Relaxed surfaces of N3Ti4Ir2 (P-3m1)

Miller indices refer to the conventional cell with roughly a = 2.9 Å, c = 13.6 Å. A slab's termination, or an adsorbate's site, needn't be the most stable one. Unless it was free, the lattice is the bulk crystal's, which may come from another functional.

A (0001) slab (2 Ir, 3 N and 4 Ti atoms), relaxed in r2SCAN:
9
Lattice="2.9183 0 0 -1.4592 2.5273 0 0 0 26.1426" pbc="T T F"
Ir 1.459 0.842 7.407
Ti 0 0 9.379
N 0 1.685 10.573
Ti 1.459 0.842 11.802
N 0 0 13.071
Ti 0 1.685 14.34
N 1.459 0.842 15.57
Ti 0 0 16.764
Ir 0 1.685 18.736

A (0001) slab with F added as an adsorbate (1 F, 14 Ir, 21 N and 28 Ti atoms), relaxed in r2SCAN with the first 35 atoms held:
64
Lattice="-1.4592 7.582 0 -7.2958 2.5273 0 0 0 26.1426" pbc="T T F"
Ir -1.459 0.842 6.157
Ir -5.837 3.37 6.157
Ir -2.918 3.37 6.157
Ir -7.296 5.897 6.157
Ir -4.377 5.897 6.157
Ir -1.459 5.897 6.157
Ir -5.837 8.424 6.157
Ti 0 0 8.129
Ti -4.377 2.527 8.129
Ti -1.459 2.527 8.129
Ti -5.837 5.055 8.129
Ti -2.918 5.055 8.129
Ti -7.296 7.582 8.129
Ti -4.377 7.582 8.129
N -2.918 1.685 9.323
N -7.296 4.212 9.323
N -4.377 4.212 9.323
N -1.459 4.212 9.323
N -5.837 6.74 9.323
N -2.918 6.74 9.323
N -7.296 9.267 9.323
Ti -1.459 0.842 10.552
Ti -5.837 3.37 10.552
Ti -2.918 3.37 10.552
Ti -7.296 5.897 10.552
Ti -4.377 5.897 10.552
Ti -1.459 5.897 10.552
Ti -5.837 8.424 10.552
N 0 0 11.821
N -4.377 2.527 11.821
N -1.459 2.527 11.821
N -5.837 5.055 11.821
N -2.918 5.055 11.821
N -7.296 7.582 11.821
N -4.377 7.582 11.821
Ti -2.925 1.691 13.085
Ti -7.296 4.212 13.091
Ti -4.379 4.219 13.08
Ti -1.464 4.208 13.08
Ti -5.828 6.742 13.085
Ti -2.912 6.737 13.08
Ti -7.298 9.258 13.085
N -1.457 0.844 14.323
N -5.839 3.371 14.323
N -2.916 3.365 14.314
N -7.296 5.895 14.323
N -4.382 5.897 14.314
N -1.457 5.901 14.314
N -5.837 8.425 14.321
Ti -4.372 2.529 15.514
Ti -2.918 5.055 15.491
Ti -7.3 7.586 15.514
Ti -4.378 7.577 15.515
Ti -7.294 2.547 15.555
Ti -1.443 2.516 15.555
Ti -5.854 5.047 15.554
Ir -2.962 1.685 17.464
Ir -7.295 4.211 17.469
Ir -4.338 4.228 17.459
Ir -1.492 4.239 17.459
Ir -2.925 6.697 17.459
Ir -5.815 6.777 17.464
Ir -7.273 9.229 17.464
F -7.295 4.205 19.462

A (0001) slab with F added as an adsorbate (1 F, 14 Ir, 21 N and 28 Ti atoms), relaxed in r2SCAN with the first 35 atoms held:
64
Lattice="-1.4592 7.582 0 -7.2958 2.5273 0 0 0 26.1426" pbc="T T F"
Ir -1.459 0.842 6.157
Ir -5.837 3.37 6.157
Ir -2.918 3.37 6.157
Ir -7.296 5.897 6.157
Ir -4.377 5.897 6.157
Ir -1.459 5.897 6.157
Ir -5.837 8.424 6.157
Ti 0 0 8.129
Ti -4.377 2.527 8.129
Ti -1.459 2.527 8.129
Ti -5.837 5.055 8.129
Ti -2.918 5.055 8.129
Ti -7.296 7.582 8.129
Ti -4.377 7.582 8.129
N -2.918 1.685 9.323
N -7.296 4.212 9.323
N -4.377 4.212 9.323
N -1.459 4.212 9.323
N -5.837 6.74 9.323
N -2.918 6.74 9.323
N -7.296 9.267 9.323
Ti -1.459 0.842 10.552
Ti -5.837 3.37 10.552
Ti -2.918 3.37 10.552
Ti -7.296 5.897 10.552
Ti -4.377 5.897 10.552
Ti -1.459 5.897 10.552
Ti -5.837 8.424 10.552
N 0 0 11.821
N -4.377 2.527 11.821
N -1.459 2.527 11.821
N -5.837 5.055 11.821
N -2.918 5.055 11.821
N -7.296 7.582 11.821
N -4.377 7.582 11.821
Ti -2.922 1.685 13.08
Ti -7.294 4.215 13.08
Ti -4.377 4.212 13.096
Ti -1.46 4.217 13.084
Ti -5.84 6.737 13.084
Ti -2.917 6.736 13.08
Ti -7.292 9.266 13.084
N -1.459 0.842 14.31
N -5.835 3.372 14.323
N -2.921 3.37 14.323
N -7.294 5.896 14.319
N -4.376 5.895 14.323
N -1.461 5.896 14.319
N -5.837 8.427 14.319
Ti -7.293 2.529 15.506
Ti -1.462 2.529 15.506
Ti -7.296 7.582 15.52
Ti -4.378 7.578 15.506
Ti -4.366 2.522 15.551
Ti -5.847 5.047 15.551
Ti -2.92 5.067 15.551
Ir -2.844 1.635 17.459
Ir -7.376 4.172 17.459
Ir -4.377 4.212 17.464
Ir -1.445 4.207 17.459
Ir -5.839 6.754 17.459
Ir -2.913 6.829 17.459
Ir -7.308 9.258 17.459
F -1.459 0.842 19.284
